Relaxed structures: Pm-3m MgPd(110) on Cc Cu2GeS3(010)

6 cells of MgPd(110) on 2 of Cu2GeS3(010), with [1-12] along [101]; the film is strained by −3.3% and −4.1% in the plane and +2.9% along its normal. The learned potential PET-MAD placed the film on the substrate, for up to three pairs of terminations. DFT then relaxed up to 6 Å on each side of the interface, with the rest of the substrate held and the rest of the film rigid, and the same atoms of each slab alone.

The interface (32 Cu, 16 Ge, 36 Mg, 36 Pd and 48 S atoms), relaxed in r2SCAN+rVV10:
168
Lattice="-4.3048 6.0674 0 -8.4963 -6.0674 0 0 0 48" pbc="T T F"
S -10.55 -0.777 6.801
S -4.15 -0.777 6.801
S -8.415 -3.732 6.894
S -6.32 2.336 6.894
Ge -10.279 -2.809 7.482
Ge -8.184 3.259 7.482
Cu -12.375 0.239 7.589
Cu -5.974 0.239 7.589
Cu -9.631 -0.06 8.793
Cu -3.231 -0.06 8.793
S -9.548 2.242 8.849
S -3.148 2.242 8.849
Cu -7.413 -3.082 8.872
S -7.436 -0.78 8.943
Cu -5.318 2.985 8.872
S -5.34 5.287 8.943
Ge -6.319 -0.128 10.721
Ge -4.224 5.94 10.721
S -8.486 -3.848 10.768
Cu -10.644 -3.025 10.752
Cu -4.243 -3.025 10.752
S -10.6 -0.742 10.751
S -4.199 -0.742 10.751
S -6.39 2.219 10.768
S -7.449 -0.81 12.619
Cu -9.601 -0.001 12.648
Cu -3.2 -0.001 12.648
S -9.55 2.277 12.64
S -3.15 2.277 12.64
S -5.353 5.258 12.619
Ge -7.357 -3.15 12.674
Ge -5.261 2.917 12.674
S -8.473 -3.805 14.46
Cu -10.616 -3.036 14.513
S -10.626 -0.771 14.521
S -4.225 -0.771 14.521
Cu -12.768 -0.002 14.468
Cu -6.367 -0.002 14.468
S -6.377 2.263 14.46
Cu -8.52 3.032 14.513
Cu -7.448 -3.034 16.333
S -7.398 -0.757 16.34
Ge -9.51 -0.117 16.307
Ge -3.109 -0.117 16.307
Cu -5.352 3.033 16.333
S -5.302 5.311 16.34
S -9.601 2.224 16.362
S -3.2 2.224 16.362
S -8.446 -3.791 18.225
S -10.649 -0.81 18.204
S -4.248 -0.81 18.204
Cu -6.4 -0.001 18.233
Cu 0 -0.001 18.233
S -6.35 2.277 18.225
Ge -10.557 -3.15 18.259
Ge -8.462 2.917 18.259
S -9.578 2.263 20.045
S -3.177 2.263 20.045
Cu -7.415 -3.036 20.098
S -7.425 -0.771 20.106
Cu -9.568 -0.002 20.053
Cu -3.167 -0.002 20.053
Cu -5.32 3.032 20.098
S -5.329 5.297 20.106
S -8.496 -3.843 21.947
Cu -4.248 -3.034 21.918
S -10.598 -0.757 21.926
S -4.197 -0.757 21.926
Ge -12.71 -0.117 21.892
Ge -6.309 -0.117 21.892
S -6.401 2.224 21.947
Cu -2.152 3.033 21.918
S -7.465 -0.802 23.799
Cu -9.582 0.007 23.799
Cu -3.148 0.053 23.767
S -9.571 2.262 23.768
S -3.132 2.306 23.814
Ge -5.248 2.914 23.843
S -5.359 5.261 23.789
Ge -7.377 -3.151 23.866
Cu -4.161 -2.949 25.522
S -10.614 -0.767 25.639
S -4.241 -0.717 25.582
Cu -12.738 -0.015 25.62
S -8.53 -3.809 25.659
Cu -6.39 -0.016 25.659
S -6.37 2.278 25.657
Cu -2.186 3.044 25.747
Cu -5.096 3.172 27.317
S -5.184 -3.692 27.406
Cu -7.381 -2.937 27.377
S -1.044 -0.675 27.514
Ge -9.76 0.071 27.544
S -7.488 -0.65 27.565
Ge -3.421 -0.314 27.6
S -3.115 2.123 27.607
Mg -7.615 2.603 29.29
Mg -11.842 -0.484 29.491
Mg -6.054 -2.387 29.585
Mg -4.721 1.561 29.629
Mg -8.927 -1.543 29.664
Mg -1.744 0.641 29.665
Pd -8.117 -3.983 29.948
Pd -3.916 -0.93 29.9
Pd -6.879 0.145 29.863
Pd -9.731 1.031 29.946
Pd -2.577 3.09 29.859
Pd -5.478 4.056 29.878
Pd -4.675 -2.99 31.889
Pd -10.407 -1.002 31.935
Pd -6.165 2.062 31.896
Pd -7.51 -1.975 31.989
Pd -0.422 0.016 31.965
Pd -3.269 1.033 32.015
Mg -6.795 -4.52 32.13
Mg -9.648 -3.505 32.073
Mg -2.552 -1.491 32.104
Mg -5.415 -0.455 32.078
Mg -8.274 0.535 32.096
Mg -4.018 3.55 32.062
Mg -6.102 -2.503 34.294
Mg -8.966 -1.501 34.29
Mg -11.814 -0.497 34.296
Mg -1.859 0.521 34.31
Mg -4.726 1.535 34.287
Mg -7.573 2.55 34.275
Pd -8.235 -4.027 34.357
Pd -3.989 -0.997 34.37
Pd -6.844 0.028 34.37
Pd -9.69 1.025 34.373
Pd -2.594 3.047 34.359
Pd -5.442 4.052 34.36
Mg -6.815 -4.542 36.634
Mg -9.666 -3.531 36.634
Pd -4.691 -3.025 36.634
Pd -7.542 -2.014 36.634
Mg -2.567 -1.508 36.634
Pd -10.393 -1.002 36.634
Mg -5.418 -0.497 36.634
Pd -0.443 0.009 36.634
Mg -8.268 0.514 36.634
Pd -3.293 1.02 36.634
Pd -6.144 2.031 36.634
Mg -4.02 3.548 36.634
Pd -8.239 -4.034 38.912
Mg -6.117 -2.519 38.872
Mg -8.968 -1.507 38.872
Pd -3.991 -1.001 38.912
Mg -11.819 -0.496 38.872
Pd -6.842 0.011 38.912
Mg -1.869 0.515 38.872
Pd -9.693 1.022 38.912
Mg -4.72 1.526 38.872
Mg -7.571 2.538 38.872
Pd -2.594 3.044 38.912
Pd -5.445 4.056 38.912
Pd -4.69 -3.019 41.022
Pd -7.541 -2.008 41.022
Pd -10.392 -0.997 41.022
Pd -0.442 0.015 41.022
Pd -3.293 1.026 41.022
Pd -6.144 2.037 41.022
Mg -6.815 -4.535 41.314
Mg -9.666 -3.524 41.314
Mg -2.567 -1.502 41.314
Mg -5.418 -0.49 41.314
Mg -8.269 0.521 41.314
Mg -4.021 3.555 41.314

The strained slab of Pm-3m MgPd(110) alone (36 Mg and 36 Pd atoms), relaxed in r2SCAN+rVV10:
72
Lattice="-4.3048 6.0674 0 -8.4963 -6.0674 0 0 0 25.6" pbc="T T F"
Mg -6.115 -2.504 6.849
Mg -8.967 -1.493 6.85
Mg -11.818 -0.481 6.849
Mg -1.867 0.53 6.85
Mg -4.718 1.541 6.849
Mg -7.569 2.552 6.85
Pd -8.239 -4.021 7.256
Pd -3.991 -0.987 7.256
Pd -6.842 0.024 7.256
Pd -9.694 1.035 7.256
Pd -2.594 3.058 7.256
Pd -5.445 4.069 7.256
Pd -4.691 -3.012 9.314
Pd -7.542 -2.001 9.314
Pd -10.393 -0.99 9.314
Pd -0.443 0.022 9.314
Pd -3.293 1.033 9.314
Pd -6.144 2.044 9.314
Mg -6.815 -4.529 9.402
Mg -9.666 -3.518 9.401
Mg -2.567 -1.496 9.402
Mg -5.418 -0.484 9.401
Mg -8.269 0.527 9.401
Mg -4.021 3.56 9.402
Mg -6.117 -2.509 11.611
Mg -8.968 -1.498 11.611
Mg -11.819 -0.487 11.611
Mg -1.869 0.524 11.611
Mg -4.72 1.536 11.611
Mg -7.571 2.547 11.611
Pd -8.241 -4.026 11.686
Pd -3.993 -0.993 11.686
Pd -6.844 0.019 11.686
Pd -9.695 1.03 11.686
Pd -2.596 3.052 11.686
Pd -5.447 4.063 11.686
Mg -6.816 -4.535 13.941
Mg -9.667 -3.524 13.941
Pd -4.692 -3.018 13.941
Pd -7.543 -2.007 13.941
Mg -2.568 -1.501 13.941
Pd -10.394 -0.996 13.941
Mg -5.419 -0.49 13.941
Pd -0.444 0.015 13.941
Mg -8.27 0.521 13.941
Pd -3.295 1.027 13.941
Pd -6.146 2.038 13.941
Mg -4.022 3.555 13.941
Pd -8.241 -4.028 16.219
Mg -6.118 -2.512 16.179
Mg -8.969 -1.501 16.179
Pd -3.993 -0.994 16.219
Mg -11.82 -0.489 16.179
Pd -6.844 0.017 16.219
Mg -1.87 0.522 16.179
Pd -9.695 1.029 16.219
Mg -4.721 1.533 16.179
Mg -7.572 2.544 16.179
Pd -2.596 3.051 16.219
Pd -5.447 4.062 16.219
Pd -4.692 -3.012 18.328
Pd -7.543 -2.001 18.328
Pd -10.394 -0.99 18.328
Pd -0.444 0.021 18.328
Pd -3.295 1.033 18.328
Pd -6.146 2.044 18.328
Mg -6.817 -4.529 18.621
Mg -9.668 -3.517 18.621
Mg -2.568 -1.495 18.621
Mg -5.42 -0.484 18.621
Mg -8.271 0.528 18.621
Mg -4.022 3.561 18.621
